Relaxed structures from a DFT study of gaseous BMe2(NH3); name: amminedimethylboron

They can include metastable forms and fragments. An ion may have rearranged or come apart. Learned potentials proposed many of the starting structures.

The neutral form of BMe2(NH3) (1 B, 2 C, 9 H and 1 N atoms, doublet), relaxed in ωB97X-D3(BJ):
13
pbc="F F F"
B 0.139 -0.294 0.381
C -1.216 0.352 0.924
H -1.056 0.831 1.904
H -1.599 1.155 0.253
H -2.043 -0.368 1.06
C 1.434 0.612 0.157
H 1.253 1.434 -0.574
H 1.734 1.105 1.096
H 2.321 0.059 -0.203
N -0.188 -1.087 -1.017
H 0.631 -1.598 -1.333
H -0.469 -0.448 -1.77
H -0.943 -1.752 -0.878

The cation of BMe2(NH3) (1 B, 2 C, 9 H and 1 N atoms, charge +1, singlet), relaxed in ωB97X-D3(BJ):
13
pbc="F F F"
B 0.01 0.06 0.065
C -1.224 0.35 0.942
H -0.93 0.408 2.004
H -1.568 1.375 0.697
H -2.083 -0.33 0.841
C 1.422 0.68 0.105
H 1.761 1.023 -0.889
H 1.505 1.514 0.814
H 2.149 -0.096 0.417
N -0.204 -1.046 -1.057
H 0.612 -1.201 -1.653
H -0.995 -0.797 -1.659
H -0.456 -1.942 -0.628
